Relaxed surfaces of FeCrP2 (Pmc21)

Miller indices refer to the conventional cell with roughly a = 3.1 Å, b = 5.9 Å, c = 5.3 Å. A slab's termination, or an adsorbate's site, needn't be the most stable one. Unless it was free, the lattice is the bulk crystal's, which may come from another functional.

A (110) slab (12 Cr, 12 Fe and 24 P atoms), relaxed in RPBE:
48
Lattice="5.3245 0 0 0 13.3994 0 0 0 21.5067" pbc="T T F"
P 3.637 3.018 7.176
P 4.367 6.529 7.155
P 3.637 9.718 7.176
P 4.367 13.228 7.155
Cr 5.31 4.457 7.972
Cr 5.31 11.156 7.972
Fe 2.704 1.077 8.06
Fe 2.704 7.777 8.06
Cr 2.765 5.062 8.232
Cr 2.765 11.762 8.232
Fe 5.256 1.723 8.27
Fe 5.256 8.423 8.27
P 1.693 3.051 8.734
P 1.693 9.75 8.734
P 1.001 6.5 8.783
P 1.001 13.2 8.783
P 3.709 1.628 9.93
P 3.709 8.327 9.93
P 4.338 5.069 9.97
P 4.338 11.768 9.97
Cr 0.044 3.091 10.643
Fe 2.655 6.417 10.637
Cr 0.044 9.79 10.643
Fe 2.655 13.117 10.637
Fe 5.317 0.282 10.87
Cr 2.706 3.609 10.863
Fe 5.317 6.982 10.87
Cr 2.706 10.309 10.863
P 1.676 1.631 11.537
P 1.676 8.331 11.537
P 1.047 5.072 11.577
P 1.047 11.772 11.577
P 3.663 0.199 12.724
P 3.663 6.899 12.724
P 4.355 3.649 12.773
P 4.355 10.349 12.773
Fe 2.594 4.977 13.237
Fe 2.594 11.677 13.237
Cr 0.103 1.638 13.275
Cr 0.103 8.337 13.275
Fe 0.042 5.623 13.447
Fe 0.042 12.323 13.447
Cr 2.647 2.243 13.534
Cr 2.647 8.943 13.534
P 0.975 3.681 14.331
P 0.975 10.381 14.331
P 1.705 0.171 14.352
P 1.705 6.871 14.352

A (110) slab with H added as an adsorbate (12 Cr, 12 Fe, 1 H and 24 P atoms, net moment 0.1 μB), relaxed in RPBE with the first 28 atoms held:
49
Lattice="5.3245 0 0 0 13.3994 0 0 0 21.5067" pbc="T T F"
P 3.637 3.018 5.926
P 4.367 6.529 5.905
P 3.637 9.718 5.926
P 4.367 13.228 5.905
Cr 5.31 4.457 6.722
Cr 5.31 11.156 6.722
Fe 2.704 1.077 6.81
Fe 2.704 7.777 6.81
Fe 5.256 1.723 7.02
Cr 2.765 5.062 6.982
Fe 5.256 8.423 7.02
Cr 2.765 11.762 6.982
P 1.693 3.051 7.484
P 1.001 6.5 7.533
P 1.693 9.75 7.484
P 1.001 13.2 7.533
P 3.709 1.628 8.68
P 4.338 5.069 8.72
P 3.709 8.327 8.68
P 4.338 11.768 8.72
Cr 0.044 3.091 9.393
Fe 2.655 6.417 9.387
Cr 0.044 9.79 9.393
Fe 2.655 13.117 9.387
Fe 5.317 0.282 9.62
Cr 2.706 3.609 9.613
Fe 5.317 6.982 9.62
Cr 2.706 10.309 9.613
P 1.672 1.632 10.29
P 1.048 5.074 10.329
P 1.677 8.329 10.288
P 1.045 11.769 10.318
P 3.704 0.196 11.448
P 4.359 3.67 11.51
P 3.662 6.902 11.471
P 4.357 10.34 11.518
Cr 0.088 1.669 12.037
Fe 2.596 4.984 11.988
Cr 0.106 8.332 12.033
Fe 2.605 11.681 11.98
Fe 0.044 5.632 12.197
Fe 0.036 12.292 12.192
Cr 2.658 2.262 12.281
Cr 2.651 8.945 12.285
P 1.67 0.159 13.066
P 0.973 3.681 13.09
P 1.707 6.873 13.113
P 0.995 10.393 13.083
H 1.953 0.022 14.463

A (110) slab with H added as an adsorbate (12 Cr, 12 Fe, 1 H and 24 P atoms, net moment 0.1 μB), relaxed in RPBE with the first 28 atoms held:
49
Lattice="5.3245 0 0 0 13.3994 0 0 0 21.5067" pbc="T T F"
P 3.637 3.018 5.926
P 4.367 6.529 5.905
P 3.637 9.718 5.926
P 4.367 13.228 5.905
Cr 5.31 4.457 6.722
Cr 5.31 11.156 6.722
Fe 2.704 1.077 6.81
Fe 2.704 7.777 6.81
Fe 5.256 1.723 7.02
Cr 2.765 5.062 6.982
Fe 5.256 8.423 7.02
Cr 2.765 11.762 6.982
P 1.693 3.051 7.484
P 1.001 6.5 7.533
P 1.693 9.75 7.484
P 1.001 13.2 7.533
P 3.709 1.628 8.68
P 4.338 5.069 8.72
P 3.709 8.327 8.68
P 4.338 11.768 8.72
Cr 0.044 3.091 9.393
Fe 2.655 6.417 9.387
Cr 0.044 9.79 9.393
Fe 2.655 13.117 9.387
Fe 5.317 0.282 9.62
Cr 2.706 3.609 9.613
Fe 5.317 6.982 9.62
Cr 2.706 10.309 9.613
P 1.677 1.635 10.329
P 1.049 5.071 10.33
P 1.675 8.329 10.287
P 1.047 11.771 10.319
P 3.664 0.188 11.423
P 4.362 3.681 11.474
P 3.67 6.899 11.476
P 4.348 10.345 11.523
Fe 2.605 4.978 11.986
Cr 0.105 8.336 12.025
Fe 2.586 11.683 11.988
Cr 0.026 1.666 12.115
Fe 0.057 5.622 12.207
Fe 0.034 12.315 12.18
Cr 2.708 2.229 12.349
Cr 2.647 8.94 12.286
P 1.692 0.165 13.054
P 1.015 3.686 13.081
P 1.714 6.88 13.104
P 0.966 10.377 13.078
H 4.143 1.865 13.384
